Relaxed structures: I-42m NiSi3P4(100) on I-4 Cu2ZnSnS4(100)

1 cell of NiSi3P4(100) on 1 of Cu2ZnSnS4(100), with [010] along [010]; the film is strained by +4.7% and +4.2% in the plane and −5.1% along its normal. The learned potential PET-MAD placed the film on the substrate, for up to three pairs of terminations. DFT then relaxed up to 6 Å on each side of the interface, with the rest of the substrate held and the rest of the film rigid, and the same atoms of each slab alone.

The interface (18 Cu, 9 Ni, 36 P, 36 S, 27 Si, 9 Sn and 9 Zn atoms), relaxed in r2SCAN+rVV10:
144
Lattice="5.3958 0 0 0 10.7689 0 0 0 60.48" pbc="T T F"
S 1.843 4.797 7.1
S 3.369 6.274 7.204
Sn 2.123 8.341 8.314
Zn 5.387 5.524 8.49
Cu 2.264 3.329 8.69
Cu 0.347 10.395 9.08
S 1.499 1.409 9.623
S 4.068 4.079 9.775
S 4.008 9.297 9.788
S 1.252 6.74 9.998
Cu 2.706 5.37 11.093
Zn 2.773 10.751 11.086
Sn 0.036 2.68 11.178
Cu 5.345 8.118 11.241
S 4.066 6.667 12.445
S 1.294 9.521 12.455
S 4.011 1.289 12.571
S 1.458 4.083 12.554
Cu 0 0 13.851
Cu 2.698 2.692 13.851
Zn 0 5.385 13.851
Sn 2.698 8.077 13.851
S 1.393 1.3 15.121
S 3.968 4.085 15.156
S 4.125 9.469 15.243
S 1.305 6.684 15.278
Zn 2.698 0 16.548
Sn 0 2.692 16.548
Cu 2.698 5.385 16.548
Cu 0 8.077 16.548
S 4.091 6.684 17.819
S 1.428 4.085 17.941
S 1.27 9.469 17.854
S 4.003 1.3 17.976
Cu 0 0 19.246
Cu 2.698 2.692 19.246
Zn 0 5.385 19.246
Sn 2.698 8.077 19.246
S 1.393 1.3 20.517
S 3.968 4.085 20.551
S 4.125 9.469 20.639
S 1.305 6.684 20.674
Zn 2.698 0 21.944
Sn 0 2.692 21.944
Cu 2.698 5.385 21.944
Cu 0 8.077 21.944
S 4.091 6.684 23.215
S 1.27 9.469 23.249
S 1.428 4.085 23.337
S 4.003 1.3 23.372
Cu 0 0 24.642
Cu 2.698 2.692 24.642
Zn 0 5.385 24.642
Sn 2.698 8.077 24.642
S 1.394 1.305 25.895
S 3.979 4.078 25.95
S 4.13 9.465 26.033
S 1.296 6.686 26.07
Zn 2.707 0.017 27.32
Sn 0.023 2.694 27.349
Cu 2.689 5.377 27.316
Cu 5.367 8.054 27.352
S 4.048 6.67 28.628
S 1.258 9.479 28.602
S 1.458 4.092 28.747
S 3.994 1.316 28.758
Zn 5.311 5.287 30.013
Sn 2.679 8.116 30.038
Cu 0.021 0.031 30.06
Cu 2.696 2.674 30.122
P 1.31 1.379 31.302
S 4.063 3.989 31.429
P 4.155 9.59 31.422
S 1.22 6.657 31.47
Si 2.616 0.108 32.617
Si 5.375 2.668 32.608
Ni 2.642 5.424 32.659
Si 5.381 8.133 32.724
P 1.375 4.094 33.792
P 3.969 6.666 33.794
P 4.057 1.304 33.928
P 1.343 9.507 33.94
Si 2.671 2.715 35.107
Si 5.387 5.383 35.078
Si 2.701 8.066 35.12
Ni 5.381 10.767 35.088
P 1.279 1.282 36.288
P 4.086 9.5 36.295
P 3.989 4.116 36.385
P 1.372 6.663 36.385
Si 2.678 0.006 37.578
Si 5.378 2.688 37.581
Ni 2.681 5.389 37.579
Si 5.377 8.091 37.579
P 1.368 4.101 38.742
P 3.989 6.679 38.744
P 4.065 1.291 38.859
P 1.293 9.484 38.858
Ni 5.379 0.004 40.024
Si 2.679 2.706 40.024
Si 5.376 5.391 40.024
Si 2.68 8.072 40.027
P 1.291 1.294 41.19
P 4.066 9.486 41.188
P 3.991 4.099 41.304
P 1.367 6.675 41.304
Si 2.678 0.006 42.47
Si 5.378 2.688 42.472
Ni 2.681 5.389 42.47
Si 5.377 8.091 42.47
P 1.368 4.101 43.634
P 3.989 6.679 43.635
P 1.293 9.484 43.749
P 4.065 1.291 43.75
Ni 5.379 0.004 44.916
Si 2.679 2.706 44.916
Si 5.376 5.391 44.915
Si 2.68 8.072 44.918
P 1.291 1.294 46.081
P 4.066 9.486 46.079
P 3.991 4.099 46.195
P 1.367 6.675 46.196
Si 2.678 0.006 47.361
Si 5.378 2.688 47.363
Ni 2.681 5.389 47.361
Si 5.377 8.091 47.361
P 4.052 6.626 48.51
P 4.031 1.36 48.622
P 1.309 4.154 48.594
P 1.286 9.456 48.591
Ni 5.385 0.038 49.649
Si 2.693 8.019 49.704
Si 2.658 2.762 49.854
Si 5.326 5.47 50.11
P 4.016 9.484 50.73
P 1.345 1.237 50.893
P 1.541 6.763 51.2
P 4.019 3.897 51.31
Ni 3.654 6.028 51.778
Si 5.064 7.946 52.094
Si 2.601 10.573 52.196
Si 0.112 2.389 52.456
P 0.663 9.69 53.404
P 4.458 0.551 53.472

The strained slab of I-42m NiSi3P4(100) alone (9 Ni, 36 P and 27 Si atoms), relaxed in r2SCAN+rVV10:
72
Lattice="5.3958 0 0 0 10.7689 0 0 0 35.84" pbc="T T F"
P 0.751 0.456 6.839
P 4.586 9.526 6.937
Si 2.642 10.39 8.049
Si 0.158 7.747 8.287
Ni 1.548 5.913 8.659
Si 0.309 1.639 8.751
P 1.313 3.754 9.079
P 3.677 6.681 9.246
P 3.683 1.133 9.408
P 1.255 9.356 9.556
Si 5.387 5.466 10.273
Ni 5.36 0.132 10.502
Si 2.64 2.756 10.605
Si 2.62 8.027 10.706
P 1.265 1.321 11.811
P 4.036 4.16 11.795
P 4.089 9.515 11.774
P 1.277 6.626 11.899
Si 2.659 0.012 13.066
Si 5.359 2.693 13.068
Ni 2.662 5.394 13.066
Si 5.358 8.096 13.066
P 1.349 4.107 14.229
P 3.97 6.684 14.231
P 4.046 1.296 14.346
P 1.274 9.49 14.345
Ni 5.36 0.01 15.512
Si 2.66 2.712 15.511
Si 5.357 5.396 15.511
Si 2.661 8.078 15.514
P 1.272 1.3 16.677
P 4.047 9.492 16.675
P 3.972 4.105 16.791
P 1.348 6.681 16.792
Si 2.659 0.012 17.957
Si 5.359 2.693 17.959
Ni 2.662 5.394 17.957
Si 5.358 8.096 17.957
P 1.349 4.107 19.121
P 3.97 6.684 19.122
P 4.046 1.296 19.237
P 1.274 9.49 19.236
Ni 5.36 0.01 20.403
Si 2.66 2.712 20.403
Si 5.357 5.396 20.402
Si 2.661 8.078 20.405
P 1.272 1.3 21.568
P 4.047 9.492 21.566
P 3.972 4.105 21.682
P 1.348 6.681 21.683
Si 2.659 0.012 22.848
Ni 2.662 5.394 22.848
Si 5.358 8.096 22.848
Si 5.359 2.693 22.851
P 4.033 6.632 23.997
P 4.011 1.366 24.109
P 1.29 4.16 24.082
P 1.267 9.461 24.078
Ni 5.365 0.044 25.137
Si 2.674 8.025 25.191
Si 2.639 2.768 25.341
Si 5.307 5.475 25.597
P 3.997 9.49 26.217
P 1.325 1.243 26.381
P 1.522 6.769 26.687
P 4 3.902 26.797
Ni 3.635 6.034 27.265
Si 5.045 7.952 27.581
Si 2.582 10.579 27.683
Si 0.093 2.395 27.943
P 0.644 9.696 28.891
P 4.439 0.557 28.959

The interface (18 Cu, 9 Ni, 36 P, 36 S, 27 Si, 9 Sn and 9 Zn atoms), relaxed in r2SCAN+rVV10:
144
Lattice="5.3958 0 0 0 10.7689 0 0 0 60.48" pbc="T T F"
S 3.938 6.584 7.03
S 1.429 9.623 6.965
Sn 2.661 8.156 8.279
Zn 5.148 5.97 8.73
Cu 0.255 10.191 8.672
Cu 2.686 2.675 9.497
S 1.24 1.166 9.823
S 4.138 4.163 9.875
S 1.423 6.748 9.973
S 4.058 9.38 9.954
Cu 0.019 8.05 11.234
Zn 2.709 10.719 11.248
Sn 0.029 2.676 11.339
Cu 2.729 5.372 11.25
S 4.102 6.687 12.55
S 1.262 9.462 12.588
S 3.975 1.28 12.713
S 1.463 4.11 12.684
Cu 0 0 13.976
Cu 2.698 2.692 13.976
Zn 0 5.385 13.976
Sn 2.698 8.077 13.976
S 1.393 1.3 15.247
S 3.968 4.085 15.281
S 1.305 6.684 15.404
S 4.125 9.469 15.369
Zn 2.698 0 16.674
Sn 0 2.692 16.674
Cu 2.698 5.385 16.674
Cu 0 8.077 16.674
S 4.091 6.684 17.945
S 1.27 9.469 17.979
S 4.003 1.3 18.102
S 1.428 4.085 18.067
Cu 0 0 19.372
Cu 2.698 2.692 19.372
Zn 0 5.385 19.372
Sn 2.698 8.077 19.372
S 1.393 1.3 20.642
S 3.968 4.085 20.677
S 1.305 6.684 20.8
S 4.125 9.469 20.765
Zn 2.698 0 22.07
Sn 0 2.692 22.07
Cu 2.698 5.385 22.07
Cu 0 8.077 22.07
S 4.091 6.684 23.34
S 1.27 9.469 23.375
S 4.003 1.3 23.497
S 1.428 4.085 23.463
Cu 0 0 24.768
Cu 2.698 2.692 24.768
Zn 0 5.385 24.768
Sn 2.698 8.077 24.768
S 1.389 1.303 26.027
S 3.968 4.085 26.07
S 1.325 6.672 26.196
S 4.108 9.483 26.162
Cu 0.014 8.087 27.407
Zn 2.674 0.017 27.475
Sn 0.003 2.694 27.467
Cu 2.736 5.396 27.491
S 4.167 6.692 28.727
S 1.208 9.479 28.766
S 3.989 1.312 28.892
S 1.442 4.089 28.852
Sn 2.733 8.114 30.091
Cu 0.003 0.046 30.232
Cu 2.684 2.689 30.227
Zn 5.372 5.318 30.198
P 1.359 1.349 31.437
P 4.007 3.979 31.49
S 1.356 6.69 31.618
S 4.08 9.52 31.613
Si 0.03 2.662 32.714
Si 2.661 0.107 32.79
Si 2.74 5.291 32.828
Ni 0.004 8.082 32.788
P 4.097 6.794 33.928
P 1.31 9.382 33.926
P 4.044 1.425 34.063
P 1.355 3.963 34.067
Ni 2.705 2.702 35.233
Si 5.395 5.405 35.241
Si 2.7 8.089 35.212
Si 0.011 10.764 35.24
P 1.406 1.421 36.419
P 4.003 3.981 36.422
P 1.316 6.809 36.517
P 4.094 9.358 36.518
Si 2.704 0.016 37.707
Si 0.005 2.701 37.707
Si 2.705 5.382 37.709
Ni 0.008 8.083 37.707
P 4.091 6.796 38.871
P 1.316 9.373 38.872
P 4.016 1.409 38.986
P 1.392 3.985 38.987
Ni 2.706 2.699 40.153
Si 0.006 5.401 40.152
Si 2.703 8.085 40.152
Si 0.007 10.767 40.155
P 1.393 1.411 41.316
P 4.014 3.989 41.318
P 1.318 6.794 41.432
P 4.09 9.37 41.433
Si 2.704 0.016 42.598
Si 0.005 2.701 42.598
Si 2.705 5.382 42.6
Ni 0.008 8.083 42.598
P 4.091 6.796 43.762
P 1.316 9.373 43.763
P 4.016 1.409 43.877
P 1.392 3.985 43.878
Ni 2.706 2.699 45.044
Si 0.006 5.401 45.044
Si 2.703 8.085 45.043
Si 0.007 10.767 45.046
P 1.393 1.411 46.207
P 4.014 3.989 46.209
P 1.318 6.794 46.323
P 4.09 9.37 46.324
Si 2.704 0.016 47.489
Si 0.005 2.701 47.489
Si 2.705 5.382 47.492
Ni 0.008 8.083 47.489
P 1.379 9.32 48.638
P 4.009 1.381 48.719
P 1.358 4.055 48.75
P 4.032 6.849 48.723
Ni 2.712 2.733 49.778
Si 0.02 10.713 49.832
Si 5.381 5.456 49.982
Si 2.653 8.164 50.238
P 1.343 1.41 50.858
P 4.067 3.932 51.022
P 4.264 9.458 51.328
P 1.346 6.591 51.438
Ni 0.981 8.723 51.906
Si 2.391 10.641 52.222
Si 5.324 2.499 52.324
Si 2.835 5.083 52.584
P 3.386 1.615 53.532
P 1.785 3.246 53.6

The interface (18 Cu, 9 Ni, 36 P, 36 S, 27 Si, 9 Sn and 9 Zn atoms), relaxed in r2SCAN+rVV10:
144
Lattice="5.3958 0 0 0 10.7689 0 0 0 60.48" pbc="T T F"
S 1.843 4.797 7.169
S 3.369 6.274 7.273
Sn 2.123 8.341 8.383
Zn 5.387 5.524 8.558
Cu 2.264 3.329 8.758
Cu 0.347 10.395 9.148
S 1.499 1.409 9.691
S 4.068 4.079 9.844
S 4.008 9.297 9.856
S 1.252 6.74 10.067
Sn 0.036 2.68 11.246
Cu 2.706 5.37 11.162
Zn 2.773 10.751 11.155
Cu 5.345 8.118 11.309
S 4.066 6.667 12.514
S 1.294 9.521 12.524
S 4.011 1.289 12.64
S 1.458 4.083 12.622
Cu 0 0 13.919
Cu 2.698 2.692 13.919
Zn 0 5.385 13.919
Sn 2.698 8.077 13.919
S 1.393 1.3 15.189
S 3.968 4.085 15.224
S 1.305 6.684 15.346
S 4.125 9.469 15.312
Zn 2.698 0 16.617
Sn 0 2.692 16.617
Cu 2.698 5.385 16.617
Cu 0 8.077 16.617
S 4.091 6.684 17.887
S 1.27 9.469 17.922
S 4.003 1.3 18.044
S 1.428 4.085 18.01
Cu 0 0 19.315
Cu 2.698 2.692 19.315
Zn 0 5.385 19.315
Sn 2.698 8.077 19.315
S 1.393 1.3 20.585
S 3.968 4.085 20.62
S 1.305 6.684 20.742
S 4.125 9.469 20.707
Zn 2.698 0 22.013
Sn 0 2.692 22.013
Cu 2.698 5.385 22.013
Cu 0 8.077 22.013
S 4.091 6.684 23.283
S 1.27 9.469 23.318
S 4.003 1.3 23.44
S 1.428 4.085 23.405
Cu 0 0 24.711
Cu 2.698 2.692 24.711
Zn 0 5.385 24.711
Sn 2.698 8.077 24.711
S 1.406 1.296 25.964
S 3.964 4.09 26.011
S 1.311 6.672 26.135
S 4.117 9.473 26.105
Zn 2.681 0.001 27.425
Sn 0.003 2.681 27.38
Cu 2.692 5.377 27.416
Cu 5.371 8.046 27.377
S 4.089 6.667 28.69
S 1.216 9.455 28.667
S 4.022 1.313 28.837
S 1.432 4.066 28.81
Cu 2.705 2.67 30.137
Zn 5.385 5.362 30.067
Sn 2.799 8.236 30.081
Cu 0.02 0.026 30.175
P 1.43 1.319 31.367
S 4.044 3.993 31.512
S 1.37 6.634 31.515
P 4.269 9.493 31.582
Si 0.124 2.54 32.705
Ni 0.054 8.03 32.738
Si 2.745 10.766 32.672
Si 2.697 5.324 32.76
P 4.119 6.763 33.859
P 1.335 9.359 33.874
P 4.032 1.392 34.006
P 1.373 3.933 33.999
Si 2.708 8.062 35.15
Ni 2.699 2.678 35.172
Si 5.393 5.37 35.183
Si 0.022 10.729 35.178
P 1.417 1.38 36.36
P 4.011 3.937 36.366
P 1.327 6.773 36.451
P 4.11 9.323 36.459
Si 0.019 2.658 37.647
Si 2.716 5.342 37.647
Ni 0.017 8.044 37.647
Si 2.715 10.745 37.65
P 4.104 6.754 38.813
P 1.329 9.332 38.811
P 4.028 1.373 38.928
P 1.405 3.949 38.927
Ni 2.714 2.66 40.093
Si 0.018 5.361 40.095
Si 2.717 8.042 40.093
Si 0.018 10.727 40.093
P 1.407 1.37 41.258
P 4.027 3.947 41.257
P 1.33 6.758 41.373
P 4.103 9.334 41.372
Si 0.019 2.658 42.538
Si 2.716 5.342 42.539
Ni 0.017 8.044 42.539
Si 2.715 10.745 42.541
P 4.104 6.754 43.704
P 1.329 9.332 43.702
P 4.028 1.373 43.819
P 1.405 3.949 43.818
Ni 2.714 2.66 44.984
Si 0.018 5.361 44.986
Si 2.717 8.042 44.984
Si 0.018 10.727 44.984
P 1.407 1.37 46.149
P 4.027 3.947 46.148
P 1.33 6.758 46.264
P 4.103 9.334 46.263
Si 0.019 2.658 47.429
Si 2.716 5.342 47.43
Ni 0.017 8.044 47.43
Si 2.715 10.745 47.432
P 4.042 6.804 48.612
P 1.352 9.281 48.59
P 4.176 1.23 48.673
P 1.346 4.03 48.681
Ni 2.896 2.75 49.524
Si 5.298 5.414 49.912
Si 2.612 8.014 50.032
Si 0.175 10.613 50.012
P 1.634 1.487 50.728
P 4.031 3.899 51.021
P 1.275 6.6 51.283
P 4.033 9.342 51.262
Ni 0.583 8.677 51.88
Si 0.413 2.87 52.101
Si 2.833 0.278 52.303
Si 2.286 4.748 52.542
P 4.814 1.197 53.421
P 0.957 10.262 53.356

The strained slab of I-42m NiSi3P4(100) alone (9 Ni, 36 P and 27 Si atoms), relaxed in r2SCAN+rVV10:
72
Lattice="5.3958 0 0 0 10.7689 0 0 0 35.84" pbc="T T F"
P 1.202 0.779 7
P 5.023 9.778 7.101
Si 1.95 6.379 8.024
Si 3.126 10.715 8.09
Ni 0.378 8.034 8.299
Si 0.804 2.206 8.739
P 1.407 4.324 9.147
P 4.091 6.84 9.13
P 1.626 9.369 9.36
P 4.128 1.497 9.487
Ni 2.457 2.726 10.364
Si 5.329 5.413 10.464
Si 2.841 8.007 10.618
Si 0.049 10.715 10.596
P 3.938 3.931 11.702
P 1.412 1.386 11.767
P 1.319 6.758 11.834
P 4.152 9.348 11.903
Si 0.017 2.665 13.047
Si 2.714 5.349 13.048
Ni 0.014 8.051 13.048
Si 2.713 10.752 13.05
P 4.102 6.761 14.213
P 1.327 9.338 14.211
P 4.026 1.38 14.328
P 1.403 3.956 14.327
Ni 2.712 2.667 15.493
Si 0.015 5.368 15.496
Si 2.715 8.049 15.493
Si 0.016 10.734 15.493
P 1.404 1.377 16.659
P 4.025 3.954 16.657
P 1.328 6.765 16.773
P 4.1 9.341 16.773
Si 0.017 2.665 17.939
Si 2.714 5.349 17.939
Ni 0.014 8.051 17.939
Si 2.713 10.752 17.941
P 4.102 6.761 19.104
P 1.327 9.338 19.103
P 4.026 1.38 19.219
P 1.403 3.956 19.218
Ni 2.712 2.667 20.385
Si 0.015 5.368 20.387
Si 2.715 8.049 20.384
Si 0.016 10.734 20.384
P 1.404 1.377 21.55
P 4.025 3.954 21.548
P 1.328 6.765 21.665
P 4.1 9.341 21.664
Si 0.017 2.665 22.83
Si 2.714 5.349 22.83
Ni 0.014 8.051 22.83
Si 2.713 10.752 22.832
P 4.039 6.811 24.012
P 1.35 9.288 23.991
P 4.174 1.237 24.074
P 1.344 4.037 24.082
Ni 2.894 2.756 24.924
Si 5.295 5.421 25.313
Si 2.61 8.021 25.433
Si 0.173 10.62 25.413
P 1.631 1.494 26.129
P 4.029 3.906 26.421
P 1.272 6.607 26.684
P 4.031 9.349 26.662
Ni 0.581 8.684 27.28
Si 0.41 2.877 27.501
Si 2.831 0.284 27.703
Si 2.284 4.755 27.943
P 4.812 1.204 28.822
P 0.955 10.269 28.757
